Relaxed structures from a DFT study of the aqueous oxidation of the Ge-Ge bond of GeH(SiH3)2-GeH3 (a cluster model of SiGe) by H2O2; 3 further explicit waters, one-step oxidation

They can include metastable forms and fragments. Learned potentials proposed many of the starting structures.

The reactants' complex (2 Ge, 18 H, 5 O and 2 Si atoms, singlet), relaxed in B3LYP-D4 in a continuum of water:
27
pbc="F F F"
Si -2.617 0.735 0.744
Ge -1.05 0.194 -0.977
Si -1.756 1.128 -3.061
Ge -0.827 -2.228 -1.203
O 1.746 1.77 2.92
O 0.379 1.419 2.615
O 2.883 1.592 0.478
O 0.709 -1.226 2.237
O 2.585 -1.157 0.185
H -2.651 2.2 0.995
H -2.278 0.041 2.013
H -3.977 0.302 0.326
H 0.328 0.787 -0.618
H -1.864 2.609 -2.978
H -3.089 0.583 -3.432
H -0.796 0.789 -4.145
H -1.942 -2.79 -2.109
H 0.538 -2.586 -1.831
H -0.924 -2.928 0.17
H 2.178 1.768 2.02
H 0.433 0.428 2.5
H 2.797 0.627 0.294
H 2.324 2.019 -0.189
H -0.09 -1.651 1.888
H 1.359 -1.27 1.499
H 2.213 -1.468 -0.657
H 3.388 -1.687 0.316

The products' complex (2 Ge, 18 H, 5 O and 2 Si atoms, singlet), relaxed in B3LYP-D4 in a continuum of water:
27
pbc="F F F"
Si -2.061 -1.52 -1.785
Ge 0.08 -0.427 -1.644
Si 0.044 1.966 -1.482
Ge 1.429 -2.733 0.202
O 0.858 -1.018 -0.074
O -0.75 -0.074 1.992
O 2.671 0.717 1.024
O -3.131 0.846 0.976
O 0.879 2.145 2.52
H -2.429 -2.03 -0.442
H -2 -2.657 -2.738
H -3.093 -0.559 -2.251
H 1.033 -0.895 -2.769
H -0.552 2.497 -2.735
H -0.782 2.396 -0.328
H 1.422 2.497 -1.33
H 0.294 -3.663 -0.259
H 2.703 -2.927 -0.636
H 1.688 -2.806 1.711
H 3.116 1.176 0.296
H -0.2 -0.469 1.278
H 2.053 0.08 0.586
H 1.582 1.738 1.953
H -2.259 0.519 1.311
H -2.904 1.562 0.365
H -0.248 0.733 2.249
H 0.557 2.904 2.011
